Relaxed structures from a DFT study of Ti on W's site beside O on Se's site in free-standing monolayer 2H-WSe2

They can include metastable forms and reference structures, such as a clean host or a free molecule. Learned potentials proposed many of the starting structures, and made any amorphous part.

A slab (OSe71TiW35, charge +1, net moment 1 μB), relaxed in HSE06:
108
Lattice="19.7233 0 0 -9.8616 17.0809 0 0 0 19" pbc="T T F"
Se 0 1.947 7.694
Se 3.278 1.903 7.928
Se 16.445 1.903 7.929
Se -1.665 4.781 7.876
Se 1.665 4.782 7.876
Se -3.296 7.599 7.95
Se 0 7.616 7.927
Se 3.296 7.599 7.95
Se -4.896 16.121 7.943
Se 4.896 16.121 7.943
Se 6.575 1.903 7.967
Se 9.862 1.904 7.976
Se 13.148 1.903 7.968
Se 4.943 4.747 7.951
Se 8.222 4.746 7.978
Se 11.502 4.746 7.978
Se 14.78 4.747 7.952
Se 6.58 7.593 7.971
Se 9.862 7.591 7.982
Se 13.143 7.593 7.971
Se -4.93 10.433 7.971
Se -1.645 10.447 7.957
Se 1.645 10.447 7.957
Se 4.931 10.434 7.971
Se 8.219 10.437 7.981
Se 11.504 10.437 7.981
Se -6.552 13.268 7.96
Se -3.279 13.283 7.971
Se 0 13.288 7.966
Se 3.279 13.284 7.971
Se 6.552 13.268 7.961
Se 9.862 13.295 7.981
Se -8.205 16.128 7.987
Se -1.635 16.136 7.971
Se 1.636 16.136 7.972
Se 8.205 16.129 7.988
W -1.552 2.878 9.489
W 1.552 2.878 9.489
W 6.575 0.004 9.627
W 9.862 0.006 9.637
W 13.149 0.004 9.628
Ti 0 0.184 9.592
W 4.903 2.849 9.609
W 8.213 2.847 9.638
W 11.511 2.847 9.638
W 14.82 2.849 9.61
W -3.278 5.683 9.596
W 0 5.683 9.553
W 3.279 5.683 9.595
W 6.569 5.695 9.631
W 9.862 5.693 9.643
W 13.154 5.695 9.632
W -1.643 8.54 9.607
W 1.643 8.54 9.607
W 4.929 8.533 9.629
W 8.216 8.54 9.642
W 11.508 8.54 9.642
W 14.794 8.533 9.629
W -6.569 11.384 9.638
W -3.284 11.383 9.63
W 0 11.385 9.624
W 3.284 11.383 9.63
W 6.569 11.384 9.638
W 9.862 11.395 9.642
W -8.177 14.209 9.63
W -4.926 14.239 9.629
W -1.638 14.236 9.632
W 1.638 14.236 9.633
W 4.926 14.239 9.629
W 8.177 14.209 9.63
W -6.527 17.068 9.599
W 6.527 17.068 9.6
O 0 1.94 10.461
Se 3.172 1.915 11.215
Se 16.552 1.915 11.216
Se -1.602 4.702 11.225
Se 1.602 4.702 11.225
Se 0 7.563 11.248
Se -8.219 16.172 11.226
Se 8.22 16.172 11.226
Se 6.545 1.905 11.286
Se 9.862 1.902 11.301
Se 13.178 1.905 11.287
Se 4.906 4.739 11.275
Se 8.21 4.745 11.3
Se 11.514 4.745 11.3
Se 14.817 4.739 11.276
Se -3.271 7.572 11.273
Se 3.271 7.572 11.273
Se 6.566 7.587 11.3
Se 9.862 7.591 11.305
Se 13.157 7.587 11.3
Se -4.921 10.428 11.295
Se -1.639 10.426 11.284
Se 1.639 10.426 11.284
Se 4.922 10.428 11.295
Se 8.215 10.44 11.303
Se 11.508 10.44 11.303
Se -6.552 13.279 11.305
Se -3.281 13.283 11.291
Se 0 13.279 11.295
Se 3.281 13.283 11.291
Se 6.552 13.279 11.306
Se 9.862 13.308 11.288
Se -4.919 16.138 11.295
Se -1.644 16.136 11.295
Se 1.644 16.136 11.295
Se 4.919 16.138 11.295

A slab (OSe71TiW35), relaxed in HSE06:
108
Lattice="19.7233 0 0 -9.8616 17.0809 0 0 0 19" pbc="T T F"
Se -0.001 1.907 7.688
Se 3.291 1.914 7.913
Se 16.432 1.914 7.916
Se -1.661 4.747 7.903
Se 1.66 4.748 7.901
Se 0 7.605 7.93
Se 6.575 1.903 7.972
Se 9.862 1.905 7.984
Se 13.148 1.903 7.974
Se 4.944 4.75 7.956
Se 8.222 4.748 7.979
Se 11.502 4.747 7.98
Se 14.779 4.749 7.958
Se -3.291 7.591 7.952
Se 3.291 7.592 7.951
Se 6.579 7.594 7.975
Se 9.862 7.595 7.987
Se 13.145 7.594 7.976
Se -4.926 10.431 7.976
Se -1.643 10.441 7.961
Se 1.643 10.442 7.961
Se 4.926 10.431 7.976
Se 8.221 10.445 7.981
Se 11.502 10.445 7.981
Se -6.535 13.262 7.952
Se -3.274 13.284 7.971
Se 0 13.287 7.971
Se 3.274 13.285 7.972
Se 6.535 13.262 7.953
Se 9.861 13.327 7.996
Se -8.193 16.122 7.987
Se -4.903 16.131 7.957
Se -1.633 16.136 7.97
Se 1.634 16.136 7.971
Se 4.903 16.131 7.959
Se 8.192 16.122 7.988
W -1.566 2.814 9.5
W 1.565 2.814 9.499
W 3.309 0.029 9.594
W 6.586 0.001 9.629
W 9.862 0.001 9.64
W 13.137 0.001 9.631
W 16.414 0.029 9.596
Ti 0 0.226 9.587
W 4.903 2.853 9.612
W 8.211 2.852 9.641
W 11.512 2.852 9.642
W 14.82 2.853 9.615
W -3.28 5.683 9.601
W 0 5.683 9.56
W 3.28 5.683 9.599
W 6.574 5.696 9.634
W 9.862 5.695 9.645
W 13.15 5.696 9.635
W -4.924 8.529 9.632
W -1.641 8.533 9.61
W 1.641 8.533 9.61
W 4.924 8.529 9.631
W 8.214 8.548 9.643
W 11.509 8.548 9.643
W -6.57 11.387 9.637
W -3.279 11.385 9.631
W 0 11.382 9.627
W 3.278 11.385 9.631
W 6.57 11.387 9.638
W 9.862 11.406 9.641
W -8.133 14.22 9.628
W -4.922 14.231 9.628
W -1.638 14.239 9.634
W 1.638 14.239 9.635
W 4.921 14.231 9.63
W 8.133 14.219 9.629
O 0 1.926 10.49
Se 3.186 1.925 11.239
Se 16.537 1.925 11.241
Se -1.601 4.677 11.215
Se 1.602 4.677 11.214
Se -8.214 16.166 11.212
Se 8.215 16.165 11.213
Se 6.545 1.905 11.286
Se 9.861 1.903 11.3
Se 13.177 1.904 11.288
Se 4.908 4.742 11.277
Se 8.211 4.747 11.303
Se 11.512 4.747 11.304
Se 14.815 4.742 11.279
Se -3.268 7.567 11.278
Se 0 7.557 11.255
Se 3.268 7.567 11.277
Se 6.566 7.59 11.299
Se 9.861 7.597 11.303
Se 13.157 7.59 11.3
Se -4.919 10.427 11.292
Se -1.638 10.422 11.285
Se 1.638 10.422 11.285
Se 4.919 10.427 11.292
Se 8.218 10.449 11.302
Se 11.505 10.449 11.302
Se -6.535 13.273 11.312
Se -3.278 13.285 11.293
Se 0 13.279 11.293
Se 3.277 13.284 11.294
Se 6.535 13.273 11.312
Se 9.862 13.338 11.269
Se -4.931 16.149 11.278
Se -1.643 16.135 11.3
Se 1.642 16.135 11.301
Se 4.93 16.149 11.28

A slab (OSe71TiW35, net moment 2 μB), relaxed in HSE06:
108
Lattice="19.7233 0 0 -9.8616 17.0809 0 0 0 19" pbc="T T F"
Se -0.001 1.932 7.692
Se 3.272 1.9 7.934
Se 16.433 1.916 7.904
Se 4.938 4.748 7.948
Se -1.663 4.751 7.901
Se 1.658 4.778 7.881
Se -0.004 7.611 7.929
Se 6.555 13.269 7.948
Se -4.9 16.118 7.936
Se 4.921 16.134 7.948
Se 8.217 16.121 7.947
Se 6.571 1.902 7.966
Se 9.863 1.904 7.975
Se 13.15 1.904 7.964
Se 8.219 4.745 7.978
Se 11.501 4.747 7.975
Se 14.781 4.752 7.953
Se -3.294 7.595 7.95
Se 3.291 7.596 7.954
Se 6.577 7.592 7.972
Se 9.862 7.592 7.982
Se 13.145 7.593 7.974
Se -4.931 10.433 7.973
Se -1.645 10.444 7.96
Se 1.644 10.445 7.957
Se 4.93 10.435 7.971
Se 8.218 10.436 7.975
Se 11.505 10.438 7.98
Se -6.554 13.269 7.952
Se -3.282 13.283 7.972
Se 0.001 13.288 7.965
Se 3.282 13.287 7.965
Se 9.863 13.293 7.98
Se -8.215 16.129 7.982
Se -1.635 16.136 7.969
Se 1.64 16.136 7.964
W -1.565 2.81 9.496
W 1.53 2.871 9.49
W 6.571 -0.001 9.624
W 9.866 0.004 9.632
W 13.149 0.002 9.62
W 16.438 0.034 9.581
Ti -0.045 0.182 9.567
W 8.212 2.845 9.635
W 4.903 2.856 9.607
W 11.512 2.851 9.634
W 14.82 2.852 9.606
W -3.281 5.688 9.599
W 0.002 5.687 9.559
W 3.279 5.678 9.597
W 6.565 5.693 9.63
W 9.861 5.693 9.641
W 13.15 5.693 9.631
W -4.925 8.533 9.63
W -1.644 8.535 9.61
W 1.637 8.538 9.608
W 4.926 8.534 9.628
W 8.214 8.54 9.64
W 11.508 8.541 9.641
W -6.569 11.39 9.636
W -3.284 11.382 9.63
W 0.001 11.387 9.623
W 3.283 11.387 9.626
W 6.573 11.389 9.632
W 9.857 11.389 9.637
W -8.171 14.206 9.624
W -4.933 14.241 9.626
W -1.638 14.236 9.63
W 1.642 14.239 9.627
W 4.934 14.235 9.619
W 8.171 14.22 9.616
W -6.522 17.061 9.597
O 0.02 1.94 10.484
Se 3.171 1.909 11.206
Se 16.537 1.919 11.233
Se -1.603 4.674 11.213
Se 1.599 4.696 11.228
Se -8.24 16.184 11.22
Se 8.238 16.174 11.228
Se 6.542 1.903 11.281
Se 9.864 1.901 11.295
Se 13.18 1.902 11.279
Se 4.904 4.738 11.278
Se 8.208 4.743 11.296
Se 11.512 4.744 11.299
Se 14.816 4.739 11.274
Se -3.271 7.57 11.278
Se -0.003 7.561 11.254
Se 3.269 7.57 11.271
Se 6.564 7.587 11.296
Se 9.86 7.592 11.301
Se 13.157 7.587 11.297
Se -4.923 10.43 11.293
Se -1.639 10.426 11.283
Se 1.64 10.428 11.282
Se 4.923 10.434 11.289
Se 8.213 10.442 11.3
Se 11.506 10.443 11.299
Se -6.556 13.285 11.308
Se -3.284 13.286 11.286
Se 0.003 13.283 11.289
Se 3.288 13.29 11.284
Se 6.558 13.288 11.298
Se 9.858 13.312 11.272
Se -4.924 16.136 11.295
Se -1.643 16.137 11.289
Se 1.652 16.137 11.29
Se 4.953 16.154 11.265

A slab (OSe71TiW35), relaxed in HSE06:
108
Lattice="19.7233 0 0 -9.8616 17.0809 0 0 0 19" pbc="T T F"
Se -0.006 1.936 7.691
Se 3.273 1.9 7.935
Se 16.432 1.913 7.911
Se -1.666 4.754 7.902
Se 1.658 4.777 7.887
Se -0.004 7.612 7.931
Se -4.895 16.118 7.946
Se 6.572 1.901 7.971
Se 9.862 1.904 7.98
Se 13.149 1.905 7.97
Se 4.94 4.747 7.953
Se 8.22 4.745 7.981
Se 11.502 4.747 7.98
Se 14.781 4.752 7.957
Se -3.294 7.595 7.954
Se 3.292 7.597 7.955
Se 6.578 7.592 7.975
Se 9.862 7.592 7.986
Se 13.145 7.593 7.979
Se -4.929 10.433 7.977
Se -1.645 10.444 7.964
Se 1.644 10.445 7.961
Se 4.929 10.435 7.973
Se 8.22 10.438 7.981
Se 11.506 10.439 7.984
Se -6.551 13.268 7.962
Se -3.278 13.282 7.975
Se 0.001 13.288 7.97
Se 3.28 13.286 7.97
Se 6.552 13.269 7.956
Se 9.861 13.297 7.984
Se -8.21 16.13 7.992
Se -1.634 16.135 7.974
Se 1.639 16.136 7.968
Se 4.914 16.133 7.951
Se 8.208 16.121 7.959
W -1.562 2.816 9.497
W 1.538 2.865 9.494
W 6.577 0 9.629
W 9.866 0.004 9.637
W 13.146 0.001 9.625
W 16.425 0.029 9.587
Ti -0.047 0.184 9.575
W 8.211 2.846 9.639
W 4.901 2.852 9.611
W 11.511 2.851 9.639
W 14.82 2.853 9.611
W -3.281 5.688 9.603
W -0.001 5.688 9.56
W 3.28 5.682 9.599
W 6.567 5.693 9.633
W 9.861 5.694 9.645
W 13.15 5.693 9.636
W -4.924 8.533 9.635
W -1.644 8.535 9.613
W 1.638 8.537 9.611
W 4.926 8.534 9.631
W 8.214 8.541 9.644
W 11.507 8.542 9.646
W -6.568 11.386 9.641
W -3.283 11.383 9.634
W 0.001 11.386 9.627
W 3.283 11.386 9.63
W 6.57 11.387 9.636
W 9.861 11.394 9.642
W -8.173 14.213 9.63
W -4.924 14.237 9.632
W -1.638 14.235 9.635
W 1.641 14.239 9.632
W 4.929 14.237 9.625
W 8.172 14.215 9.623
W -6.527 17.065 9.602
O 0.02 1.937 10.476
Se 3.172 1.911 11.216
Se 16.538 1.919 11.235
Se -1.604 4.677 11.216
Se 1.6 4.698 11.225
Se -8.232 16.181 11.219
Se 8.226 16.172 11.227
Se 6.542 1.903 11.286
Se 9.863 1.901 11.3
Se 13.18 1.903 11.284
Se 4.904 4.738 11.279
Se 8.208 4.744 11.3
Se 11.512 4.744 11.303
Se 14.816 4.739 11.279
Se -3.27 7.57 11.282
Se -0.002 7.561 11.257
Se 3.269 7.571 11.274
Se 6.564 7.587 11.299
Se 9.86 7.592 11.306
Se 13.157 7.588 11.301
Se -4.921 10.429 11.299
Se -1.637 10.425 11.287
Se 1.64 10.426 11.285
Se 4.922 10.432 11.293
Se 8.214 10.443 11.302
Se 11.507 10.444 11.304
Se -6.553 13.282 11.309
Se -3.28 13.283 11.294
Se 0.003 13.282 11.294
Se 3.286 13.289 11.289
Se 6.553 13.284 11.301
Se 9.856 13.314 11.281
Se -4.919 16.136 11.296
Se -1.641 16.136 11.296
Se 1.65 16.136 11.296
Se 4.944 16.152 11.273

A slab (OSe71TiW35, charge +2), relaxed in HSE06:
108
Lattice="19.7233 0 0 -9.8616 17.0809 0 0 0 19" pbc="T T F"
Se -0.002 1.933 7.687
Se 3.27 1.89 7.917
Se 16.426 1.916 7.901
Se 4.945 4.746 7.934
Se -1.671 4.753 7.891
Se 1.658 4.794 7.855
Se 14.779 4.752 7.948
Se -3.298 7.598 7.935
Se -0.005 7.616 7.915
Se 3.293 7.598 7.938
Se -1.645 10.442 7.947
Se 1.642 10.449 7.941
Se -6.54 13.256 7.942
Se 6.54 13.263 7.939
Se -4.883 16.114 7.927
Se 4.912 16.136 7.95
Se 6.574 1.904 7.957
Se 9.868 1.906 7.964
Se 13.145 1.904 7.958
Se 8.222 4.744 7.966
Se 11.5 4.75 7.964
Se 6.579 7.595 7.953
Se 9.864 7.593 7.973
Se 13.143 7.589 7.964
Se -4.928 10.429 7.966
Se 4.931 10.435 7.96
Se 8.221 10.437 7.966
Se 11.502 10.44 7.972
Se -3.278 13.282 7.965
Se 0.004 13.287 7.954
Se 3.276 13.285 7.956
Se 9.868 13.312 7.98
Se -8.202 16.128 8.014
Se -1.631 16.135 7.961
Se 1.636 16.137 7.954
Se 8.202 16.114 7.963
W -1.565 2.809 9.488
W 1.55 2.898 9.469
W 0 5.686 9.544
W 6.575 0.005 9.617
W 9.866 0.007 9.626
W 13.137 0.002 9.618
W 16.434 0.037 9.584
Ti -0.073 0.205 9.6
W 4.89 2.847 9.596
W 8.216 2.843 9.626
W 14.815 2.85 9.604
W 11.512 2.857 9.629
W -3.281 5.698 9.59
W 3.28 5.672 9.579
W 6.567 5.7 9.617
W 9.86 5.693 9.633
W 13.147 5.692 9.626
W -1.647 8.532 9.599
W 1.638 8.545 9.595
W 4.93 8.531 9.616
W 8.211 8.539 9.63
W 11.511 8.544 9.634
W 14.795 8.527 9.623
W -6.571 11.385 9.631
W -3.279 11.38 9.622
W 0 11.385 9.614
W 3.279 11.383 9.617
W 6.578 11.389 9.624
W 9.857 11.401 9.633
W -8.137 14.198 9.627
W -4.934 14.24 9.622
W -1.631 14.233 9.622
W 1.641 14.242 9.621
W 4.924 14.231 9.616
W 8.148 14.203 9.617
W -6.495 17.054 9.6
O 0.048 1.945 10.46
Se 3.165 1.909 11.201
Se 16.533 1.928 11.235
Se -1.603 4.678 11.202
Se 1.601 4.709 11.214
Se 0 7.563 11.242
Se 8.212 16.149 11.221
Se -8.212 16.17 11.208
Se 6.543 1.909 11.272
Se 9.866 1.904 11.292
Se 13.173 1.903 11.28
Se 4.906 4.74 11.262
Se 8.207 4.743 11.287
Se 11.508 4.748 11.298
Se 14.816 4.743 11.269
Se -3.271 7.573 11.275
Se 3.269 7.568 11.256
Se 6.563 7.588 11.291
Se 9.861 7.592 11.295
Se 13.155 7.585 11.295
Se -4.918 10.424 11.287
Se -1.636 10.421 11.277
Se 1.638 10.427 11.277
Se 4.922 10.428 11.279
Se 8.214 10.439 11.294
Se 11.503 10.443 11.295
Se -6.536 13.266 11.313
Se -3.277 13.283 11.281
Se 0.006 13.279 11.286
Se 3.279 13.284 11.282
Se 6.537 13.273 11.301
Se 9.862 13.323 11.271
Se -4.899 16.131 11.299
Se -1.638 16.135 11.284
Se 1.644 16.136 11.291
Se 4.938 16.152 11.263

A slab (OSe71TiW35, charge -1, net moment 1 μB), relaxed in r2SCAN+rVV10:
108
Lattice="19.7951 0 0 -9.8975 17.143 0 0 0 19" pbc="T T F"
Se 0 1.925 7.68
Se 3.296 1.918 7.919
Se 16.5 1.918 7.919
Se -1.665 4.769 7.904
Se 1.665 4.77 7.904
Se 0 7.635 7.938
Se 6.596 1.909 7.977
Se 9.898 1.909 7.99
Se 13.2 1.908 7.977
Se 4.958 4.766 7.963
Se 8.25 4.763 7.99
Se 11.545 4.763 7.99
Se 14.837 4.766 7.963
Se -3.303 7.621 7.962
Se 3.303 7.621 7.962
Se 6.601 7.621 7.987
Se 9.898 7.62 7.996
Se 13.194 7.621 7.987
Se -4.946 10.472 7.984
Se -1.65 10.481 7.971
Se 1.65 10.481 7.971
Se 4.947 10.472 7.984
Se 8.249 10.478 7.991
Se 11.546 10.478 7.99
Se -6.578 13.319 7.965
Se -3.292 13.333 7.978
Se 0 13.336 7.979
Se 3.292 13.333 7.979
Se 6.578 13.319 7.965
Se 9.897 13.348 7.989
Se -8.242 16.181 7.962
Se -4.932 16.187 7.955
Se -1.644 16.193 7.978
Se 1.644 16.193 7.978
Se 4.932 16.187 7.956
Se 8.243 16.181 7.962
W -1.553 2.827 9.5
W 1.554 2.828 9.5
W 3.308 0.016 9.593
W 6.598 -0.001 9.636
W 9.898 0 9.648
W 13.197 -0.002 9.636
W 16.488 0.017 9.593
Ti 0 0.189 9.56
W 4.919 2.861 9.619
W 14.877 2.861 9.619
W -3.289 5.703 9.61
W 0 5.705 9.568
W 3.289 5.704 9.611
W 6.593 5.713 9.646
W 13.202 5.713 9.646
W -4.94 8.564 9.644
W -1.646 8.565 9.622
W 1.646 8.565 9.622
W 4.941 8.565 9.644
W -6.592 11.43 9.649
W -3.294 11.427 9.643
W 0 11.427 9.638
W 3.294 11.427 9.643
W 6.592 11.43 9.649
W -8.207 14.277 9.63
W -4.945 14.289 9.636
W -1.647 14.289 9.644
W 1.647 14.289 9.644
W 4.946 14.289 9.636
W 8.207 14.278 9.631
W 8.24 2.858 9.65
W 11.556 2.857 9.65
W 9.898 5.713 9.658
W 8.245 8.574 9.657
W 11.55 8.574 9.657
W 9.898 11.438 9.651
O 0 1.94 10.497
Se 3.186 1.922 11.237
Se 16.61 1.922 11.237
Se -1.604 4.689 11.228
Se 1.604 4.689 11.228
Se -8.273 16.243 11.231
Se 8.273 16.244 11.231
Se 6.563 1.907 11.297
Se 9.898 1.906 11.312
Se 13.233 1.907 11.297
Se 4.921 4.753 11.291
Se 8.239 4.76 11.316
Se 11.557 4.759 11.316
Se 14.874 4.753 11.29
Se -3.279 7.594 11.292
Se 0 7.583 11.269
Se 3.279 7.594 11.292
Se 6.588 7.616 11.314
Se 9.898 7.621 11.32
Se 13.208 7.616 11.314
Se -4.939 10.47 11.309
Se -1.645 10.463 11.299
Se 1.645 10.463 11.299
Se 4.939 10.47 11.309
Se 8.246 10.486 11.316
Se 11.549 10.486 11.316
Se -6.583 13.339 11.313
Se -3.298 13.337 11.305
Se 0 13.33 11.307
Se 3.298 13.337 11.305
Se 6.583 13.339 11.314
Se 9.898 13.37 11.289
Se -4.966 16.209 11.288
Se -1.655 16.194 11.309
Se 1.655 16.194 11.309
Se 4.967 16.209 11.288

A slab (OSe71TiW35, charge -1, net moment 1 μB), relaxed in HSE06:
108
Lattice="19.7233 0 0 -9.8616 17.0809 0 0 0 19" pbc="T T F"
Se 0 1.915 7.69
Se 3.285 1.913 7.919
Se 16.439 1.913 7.921
Se -1.658 4.748 7.907
Se 1.658 4.749 7.907
Se 0 7.605 7.939
Se 6.572 1.902 7.975
Se 9.862 1.903 7.987
Se 13.152 1.902 7.976
Se 4.94 4.75 7.962
Se 8.221 4.746 7.987
Se 11.503 4.746 7.987
Se 14.783 4.749 7.963
Se -3.29 7.592 7.962
Se 3.29 7.592 7.962
Se 6.577 7.594 7.984
Se 9.862 7.593 7.993
Se 13.146 7.593 7.984
Se -4.928 10.434 7.982
Se -1.644 10.442 7.97
Se 1.644 10.443 7.97
Se 4.928 10.434 7.982
Se 8.218 10.44 7.988
Se 11.505 10.44 7.988
Se -6.552 13.27 7.961
Se -3.28 13.285 7.977
Se 0 13.287 7.977
Se 3.281 13.285 7.978
Se 6.552 13.271 7.962
Se 9.862 13.301 7.992
Se -8.216 16.124 7.967
Se -4.917 16.13 7.956
Se -1.638 16.134 7.976
Se 1.639 16.135 7.976
Se 4.917 16.13 7.957
Se 8.216 16.124 7.967
W -1.553 2.814 9.504
W 1.554 2.814 9.502
W 3.296 0.023 9.591
W 6.574 -0.001 9.63
W 9.862 0.001 9.642
W 13.149 -0.001 9.631
W 16.428 0.023 9.592
Ti 0 0.2 9.563
W 8.21 2.848 9.644
W 11.513 2.848 9.645
W 4.903 2.853 9.614
W 14.82 2.853 9.616
W -3.278 5.682 9.608
W 0 5.683 9.568
W 3.278 5.682 9.607
W 6.57 5.693 9.64
W 13.153 5.693 9.641
W -4.923 8.533 9.639
W -1.64 8.534 9.619
W 1.64 8.534 9.618
W 4.923 8.533 9.638
W -6.568 11.389 9.643
W -3.282 11.386 9.638
W 0 11.385 9.633
W 3.282 11.386 9.638
W 6.568 11.389 9.644
W 9.862 11.394 9.646
W -8.168 14.221 9.628
W -4.929 14.236 9.631
W -1.64 14.237 9.638
W 1.641 14.237 9.639
W 4.929 14.236 9.632
W 8.169 14.221 9.628
W 9.862 5.693 9.651
W 8.215 8.544 9.65
W 11.509 8.544 9.65
O 0 1.93 10.499
Se 3.181 1.918 11.234
Se 16.542 1.917 11.235
Se -1.6 4.673 11.224
Se 1.6 4.673 11.224
Se -8.243 16.181 11.226
Se 8.244 16.182 11.227
Se 6.541 1.901 11.288
Se 9.861 1.9 11.303
Se 13.182 1.901 11.289
Se 4.906 4.737 11.283
Se 8.209 4.743 11.306
Se 11.514 4.743 11.307
Se 14.818 4.738 11.284
Se -3.268 7.567 11.284
Se 0 7.556 11.263
Se 3.268 7.566 11.284
Se 6.564 7.588 11.304
Se 9.862 7.593 11.31
Se 13.159 7.588 11.305
Se -4.921 10.432 11.299
Se -1.639 10.425 11.291
Se 1.639 10.425 11.291
Se 4.922 10.431 11.3
Se 8.216 10.447 11.307
Se 11.508 10.447 11.307
Se -6.556 13.288 11.309
Se -3.286 13.289 11.296
Se 0 13.282 11.298
Se 3.286 13.289 11.296
Se 6.556 13.288 11.309
Se 9.862 13.32 11.278
Se -1.649 16.136 11.299
Se 1.649 16.136 11.3
Se -4.95 16.151 11.279
Se 4.95 16.151 11.28

A slab (OSe71TiW35, charge -2), relaxed in r2SCAN+rVV10:
108
Lattice="19.7951 0 0 -9.8975 17.143 0 0 0 19" pbc="T T F"
Se 0 1.919 7.683
Se 3.289 1.917 7.921
Se 16.507 1.917 7.922
Se -1.662 4.766 7.908
Se 1.662 4.766 7.907
Se 0 7.632 7.942
Se -8.259 16.183 7.932
Se -4.943 16.185 7.947
Se 4.943 16.185 7.947
Se 8.258 16.183 7.932
Se 6.592 1.907 7.972
Se 9.898 1.907 7.985
Se 13.204 1.907 7.973
Se 4.954 4.766 7.962
Se 8.249 4.762 7.988
Se 11.547 4.762 7.988
Se 14.842 4.766 7.963
Se -3.301 7.62 7.965
Se 3.301 7.62 7.965
Se 6.599 7.621 7.986
Se 9.898 7.62 7.994
Se 13.196 7.621 7.987
Se -4.949 10.475 7.981
Se -1.65 10.48 7.972
Se 1.651 10.48 7.972
Se 4.949 10.476 7.981
Se 8.247 10.476 7.989
Se 11.548 10.476 7.989
Se -6.598 13.33 7.967
Se -3.298 13.332 7.975
Se 0 13.334 7.976
Se 3.299 13.332 7.976
Se 6.599 13.331 7.967
Se 9.898 13.328 7.969
Se -1.648 16.191 7.975
Se 1.648 16.191 7.975
Ti 0 0.147 9.531
W -1.541 2.823 9.504
W 1.542 2.823 9.503
W 3.297 0.008 9.584
W 9.898 -0.001 9.642
W 16.498 0.008 9.585
W 4.919 2.861 9.615
W 8.239 2.854 9.645
W 11.557 2.854 9.646
W 14.877 2.861 9.616
W -3.287 5.702 9.613
W 0 5.704 9.574
W 3.287 5.703 9.613
W 6.59 5.712 9.644
W 13.205 5.712 9.644
W -4.94 8.568 9.643
W -1.645 8.565 9.625
W 1.645 8.565 9.625
W 4.94 8.568 9.643
W -6.591 11.435 9.646
W -3.297 11.427 9.641
W 0 11.427 9.637
W 3.297 11.427 9.641
W 6.591 11.435 9.646
W 9.898 11.434 9.647
W -4.952 14.292 9.63
W -1.649 14.285 9.639
W 1.649 14.286 9.639
W 4.953 14.292 9.63
W 8.25 14.281 9.621
W 11.545 14.281 9.621
W -3.308 17.139 9.629
W 3.309 17.139 9.63
W 9.898 5.713 9.654
W 8.245 8.572 9.654
W 11.55 8.572 9.654
O 0 1.939 10.506
Se 3.184 1.913 11.227
Se 16.612 1.913 11.228
Se -1.604 4.685 11.235
Se 1.605 4.685 11.234
Se -8.297 16.26 11.237
Se 8.298 16.26 11.237
Se 6.56 1.903 11.291
Se 9.898 1.903 11.306
Se 13.235 1.903 11.292
Se 4.92 4.749 11.289
Se 14.875 4.75 11.29
Se 8.238 4.756 11.311
Se 11.557 4.756 11.311
Se -3.28 7.595 11.292
Se 0 7.583 11.272
Se 3.28 7.595 11.292
Se 6.587 7.615 11.311
Se 9.898 7.62 11.317
Se 13.208 7.616 11.311
Se -4.943 10.476 11.307
Se -1.646 10.466 11.298
Se 1.646 10.465 11.298
Se 4.943 10.476 11.308
Se 8.245 10.486 11.311
Se 11.55 10.486 11.312
Se -3.306 13.339 11.3
Se 0 13.332 11.303
Se 3.306 13.339 11.3
Se -6.606 13.355 11.3
Se 6.607 13.355 11.301
Se 9.898 13.357 11.295
Se -4.98 16.208 11.282
Se -1.66 16.193 11.3
Se 1.66 16.193 11.301
Se 4.981 16.208 11.282
